Relaxed surfaces of CLu5N4 (P4/nmm)

Miller indices refer to the conventional cell with roughly a = 3.4 Å, c = 23.9 Å. A slab's termination, or an adsorbate's site, needn't be the most stable one. Unless it was free, the lattice is the bulk crystal's, which may come from another functional.

A (001) slab (2 C, 10 Lu and 8 N atoms), relaxed in r2SCAN:
20
Lattice="3.3666 0 0 0 3.3666 0 0 0 36.621" pbc="T T F"
Lu 0.842 0.842 7.669
C 2.525 2.525 7.672
N 0.842 0.842 10.045
Lu 2.525 2.525 10.054
Lu 0.842 0.842 12.394
N 2.525 2.525 12.409
N 0.842 0.842 14.769
Lu 2.525 2.525 14.762
Lu 0.842 0.842 17.127
N 2.525 2.525 17.13
N 0.842 0.842 19.491
Lu 2.525 2.525 19.494
Lu 0.842 0.842 21.859
N 2.525 2.525 21.852
N 0.842 0.842 24.212
Lu 2.525 2.525 24.227
Lu 0.842 0.842 26.567
N 2.525 2.525 26.576
C 0.842 0.842 28.949
Lu 2.525 2.525 28.952

A (110) slab (10 C, 50 Lu and 40 N atoms), relaxed in r2SCAN:
100
Lattice="4.7611 0 0 0 23.8383 0 0 0 24.7622" pbc="T T F"
Lu 2.381 1.311 7.52
Lu 0 22.527 7.52
C 0 1.211 7.581
C 2.381 22.627 7.581
Lu 0 3.714 7.688
N 2.381 3.657 7.673
N 0 6.014 7.721
Lu 2.381 6.032 7.707
Lu 0 8.385 7.715
N 2.381 8.374 7.727
N 0 10.737 7.73
Lu 2.381 10.74 7.713
Lu 0 13.098 7.713
N 2.381 13.102 7.73
N 0 15.464 7.727
Lu 2.381 15.453 7.715
Lu 0 17.806 7.707
N 2.381 17.824 7.721
Lu 2.381 20.125 7.688
N 0 20.181 7.673
Lu 0 1.22 9.951
C 2.381 1.233 9.968
Lu 2.381 3.626 10.003
N 0 3.669 9.968
Lu 0 5.996 10.026
N 2.381 6.017 9.994
N 0 8.379 10.001
Lu 2.381 8.368 10.025
Lu 0 10.736 10.023
N 2.381 10.738 10.002
N 0 13.1 10.002
Lu 2.381 13.102 10.023
Lu 0 15.47 10.025
N 2.381 15.459 10.001
N 0 17.821 9.994
Lu 2.381 17.842 10.026
Lu 0 20.212 10.003
N 2.381 20.169 9.968
C 0 22.606 9.968
Lu 2.381 22.618 9.951
C 0 1.233 12.381
Lu 2.381 1.24 12.381
Lu 0 3.628 12.381
N 2.381 3.672 12.381
N 0 6.016 12.381
Lu 2.381 5.984 12.381
Lu 0 8.365 12.381
N 2.381 8.38 12.381
N 0 10.738 12.381
Lu 2.381 10.735 12.381
Lu 0 13.104 12.381
N 2.381 13.1 12.381
N 0 15.458 12.381
Lu 2.381 15.473 12.381
N 2.381 17.823 12.381
Lu 0 17.855 12.381
N 0 20.166 12.381
Lu 2.381 20.211 12.381
Lu 0 22.598 12.381
C 2.381 22.606 12.381
Lu 0 5.996 14.736
Lu 2.381 8.368 14.737
Lu 0 10.736 14.74
Lu 2.381 13.102 14.74
Lu 0 15.47 14.737
Lu 2.381 17.842 14.736
Lu 0 1.22 14.811
C 2.381 1.233 14.794
Lu 2.381 3.626 14.76
N 0 3.669 14.794
N 2.381 6.017 14.768
N 0 8.379 14.762
N 2.381 10.738 14.761
N 0 13.1 14.761
N 2.381 15.459 14.762
N 0 17.821 14.768
Lu 0 20.212 14.76
N 2.381 20.169 14.794
C 0 22.606 14.794
Lu 2.381 22.618 14.811
N 0 6.014 17.041
Lu 0 8.385 17.048
N 2.381 8.374 17.035
N 0 10.737 17.032
Lu 2.381 10.74 17.049
Lu 0 13.098 17.049
N 2.381 13.102 17.032
N 0 15.464 17.035
Lu 2.381 15.453 17.048
N 2.381 17.824 17.041
Lu 0 3.714 17.074
N 2.381 3.657 17.089
Lu 2.381 6.032 17.056
Lu 0 17.806 17.056
Lu 2.381 20.125 17.074
N 0 20.181 17.089
C 0 1.211 17.181
Lu 2.381 1.311 17.243
Lu 0 22.527 17.243
C 2.381 22.627 17.181

A (111) slab (10 C, 50 Lu and 40 N atoms), relaxed in r2SCAN:
100
Lattice="4.7611 0 0 2.3806 23.9569 0 0 0 26.8397" pbc="T T F"
Lu 2.381 1.471 7.456
C 4.761 1.394 7.577
N 2.381 3.633 7.882
Lu 4.761 3.689 7.928
Lu 2.381 5.948 8.177
N 4.761 5.939 8.192
N 2.381 8.261 8.43
Lu 4.761 8.269 8.418
Lu 2.381 10.594 8.656
N 4.761 10.59 8.675
N 2.381 12.927 8.919
Lu 4.761 12.93 8.9
Lu 2.381 15.26 9.149
N 4.761 15.259 9.163
N 2.381 17.587 9.415
Lu 4.761 17.589 9.392
Lu 2.381 19.869 9.62
N 4.761 19.908 9.591
C 2.381 0.819 9.714
Lu 4.761 22.251 9.681
Lu 4.761 0.814 9.832
C 2.381 22.301 9.845
Lu 2.381 3.273 10.202
N 4.761 3.336 10.19
N 2.381 5.663 10.436
Lu 4.761 5.649 10.48
Lu 2.381 8.001 10.715
N 4.761 8.012 10.693
N 2.381 10.35 10.934
Lu 4.761 10.348 10.955
Lu 2.381 12.689 11.198
N 4.761 12.689 11.179
N 2.381 15.026 11.427
Lu 4.761 15.035 11.449
Lu 2.381 17.384 11.706
N 4.761 17.371 11.673
N 2.381 19.701 11.898
Lu 4.761 19.746 11.931
Lu 2.381 22.113 12.141
C 4.761 22.133 12.086
Lu 2.381 0.608 12.276
C 4.761 0.634 12.332
Lu 4.761 3.024 12.535
N 2.381 3.064 12.534
Lu 2.381 5.375 12.801
N 4.761 5.41 12.805
Lu 4.761 7.748 13.052
N 2.381 7.757 13.05
Lu 2.381 10.095 13.297
N 4.761 10.098 13.297
N 2.381 12.439 13.542
Lu 4.761 12.443 13.542
Lu 2.381 14.79 13.787
N 4.761 14.78 13.789
N 2.381 17.127 14.035
Lu 4.761 17.162 14.039
Lu 2.381 19.514 14.305
N 4.761 19.473 14.305
C 2.381 21.904 14.507
Lu 4.761 21.93 14.563
Lu 4.761 0.425 14.698
C 2.381 0.405 14.754
Lu 2.381 2.792 14.908
N 4.761 2.837 14.942
Lu 4.761 5.154 15.133
N 2.381 5.167 15.166
Lu 2.381 7.503 15.39
N 4.761 7.511 15.413
Lu 4.761 9.848 15.642
N 2.381 9.848 15.66
Lu 2.381 12.19 15.885
N 4.761 12.187 15.905
N 2.381 14.525 16.147
Lu 4.761 14.537 16.125
Lu 2.381 16.889 16.36
N 4.761 16.874 16.404
N 2.381 19.202 16.65
Lu 4.761 19.264 16.638
C 4.761 0.237 16.995
Lu 2.381 21.724 17.008
C 4.761 21.719 17.126
Lu 2.381 0.287 17.159
N 2.381 2.63 17.249
Lu 4.761 2.669 17.219
Lu 2.381 4.949 17.448
N 4.761 4.951 17.425
N 2.381 7.278 17.676
Lu 4.761 7.278 17.69
Lu 2.381 9.608 17.94
N 4.761 9.61 17.921
N 2.381 11.948 18.165
Lu 4.761 11.943 18.183
Lu 2.381 14.268 18.421
N 4.761 14.277 18.41
N 2.381 16.599 18.647
Lu 4.761 16.589 18.662
Lu 2.381 18.849 18.911
N 4.761 18.904 18.958
C 2.381 21.143 19.263
Lu 4.761 21.067 19.384
